Relaxed structures: Zn0.4375Cd0.5625Se/Cd0.875Mg0.125S0.875Se0.125 on Zn0.5Cd0.5Se(001)

Each layer is strained to the substrate's lattice, and an alloy is one quasirandom cell.

Bulk Cd0.875Mg0.125S0.875Se0.125, strained in its (001) plane (14 Cd, 2 Mg, 14 S and 2 Se atoms), relaxed in r2SCAN+rVV10:
32
Lattice="8.317 0 0 0 8.317 0 0 0 11.6878" pbc="T T T"
Mg 4.089 8.312 0.646
Cd 0.009 4.168 0.696
Cd 4.149 4.179 0.697
Cd 0.067 8.304 0.655
S 2.136 0.015 2.123
Se 6.191 0.011 2.106
S 6.244 4.146 2.148
S 2.073 4.145 2.169
Cd 2.084 2.068 3.639
Cd 2.03 6.25 3.58
Cd 6.299 6.193 3.632
Cd 6.239 2.122 3.691
S 0.02 2.083 5.135
S 4.143 2.085 5.139
S 0.02 6.232 5.13
Se 4.149 6.229 5.132
Cd 0.019 4.16 6.611
Cd 0.014 8.314 6.594
Cd 4.145 0.051 6.651
Cd 4.141 4.103 6.668
S 6.252 0.006 8.061
S 2.068 4.208 8.121
S 6.248 4.152 8.077
S 2.065 8.265 8.107
Cd 2.088 2.078 9.5
Cd 6.227 2.072 9.53
Mg 2.082 6.237 9.493
Cd 6.216 6.245 9.528
S 0.009 2.09 10.94
S 0.063 6.223 10.883
S 4.08 6.288 10.934
S 4.146 2.041 10.989

A superlattice of the two layers (35 Cd, 3 Mg, 20 S, 28 Se and 10 Zn atoms), relaxed in r2SCAN:
96
Lattice="8.317 0 0 0 8.317 0 0 0 35.3519" pbc="T T T"
Zn 0.029 0.031 0.663
Cd 4.133 0.077 0.725
Zn 0.034 4.129 0.681
Cd 4.113 4.078 0.797
Se 6.367 0.012 2.084
Se 6.379 4.15 2.13
Se 1.953 0.108 2.185
Se 1.923 4.042 2.252
Zn 1.996 2.047 3.682
Cd 6.306 2.061 3.72
Cd 2.02 6.258 3.683
Cd 6.312 6.26 3.692
Se 4.027 2.073 5.059
Se 4.163 6.236 5.202
Se 0.125 1.956 5.253
Se 0.008 6.356 5.374
Cd 0.037 4.119 6.737
Cd 4.093 4.107 6.743
Zn 0.037 0.035 6.777
Cd 4.102 0.045 6.753
Se 6.345 0.12 8.164
Se 6.236 4.045 8.267
Se 1.953 8.315 8.303
Se 2.051 4.163 8.405
Zn 2.011 2.054 9.674
Zn 6.312 2.054 9.662
Zn 2.004 6.264 9.695
Cd 6.313 6.271 9.674
Se 4.162 2.04 10.871
Se 4.045 6.261 11.009
Se 0.001 2.072 11.124
Se 0.117 6.243 11.259
Zn 0.031 4.117 12.544
Cd 4.112 4.102 12.489
Zn 0.034 0.041 12.554
Cd 4.106 0.045 12.56
Se 6.338 0.004 13.934
Se 6.323 4.153 13.915
Se 1.983 4.03 14.038
Se 1.962 0.124 14.075
Zn 2.049 2.091 15.537
Cd 6.239 2.082 15.537
Cd 2.061 6.221 15.5
Cd 6.26 6.234 15.521
Se 4.032 2.041 16.989
Se 0.101 2.1 17.001
Se 0.007 6.218 17.129
Se 4.152 6.282 17.097
Cd 0.071 0.046 18.63
Mg 4.067 0.031 18.581
Cd 4.142 4.13 18.62
Cd 0.013 4.113 18.682
Se 6.171 0.049 20.036
S 2.146 0.027 20.08
S 2.091 4.129 20.127
S 6.226 4.112 20.093
Cd 2.04 6.247 21.514
Cd 6.297 6.199 21.53
Cd 2.093 2.068 21.606
Cd 6.234 2.119 21.667
S 0.014 6.235 23.041
S 0.024 2.085 23.086
S 4.143 2.086 23.103
Se 4.163 6.232 23.052
Cd 0.025 4.174 24.543
Cd 0.018 8.304 24.526
Cd 4.149 0.039 24.585
Cd 4.147 4.121 24.602
S 6.255 0.005 25.986
S 6.253 4.157 26.004
S 2.072 8.259 26.036
S 2.077 4.216 26.051
Cd 2.103 2.077 27.42
Mg 2.102 6.239 27.42
Cd 6.215 6.248 27.449
Cd 6.222 2.073 27.451
S 0.013 2.088 28.837
S 0.071 6.228 28.771
S 4.153 2.035 28.93
S 4.088 6.289 28.864
Cd 0.063 8.3 30.229
Cd 0.008 4.176 30.258
Cd 4.158 4.184 30.319
Mg 4.095 8.301 30.269
S 2.118 0.005 31.706
S 2.051 4.157 31.745
S 6.275 4.17 31.741
Se 6.214 8.304 31.707
Cd 2.032 2.072 33.19
Cd 6.303 2.124 33.245
Cd 1.973 6.25 33.169
Cd 6.373 6.192 33.268
S 4.151 2.102 34.577
Se 4.138 6.213 34.64
S 0.027 2.086 34.776
S 0.054 6.232 34.845
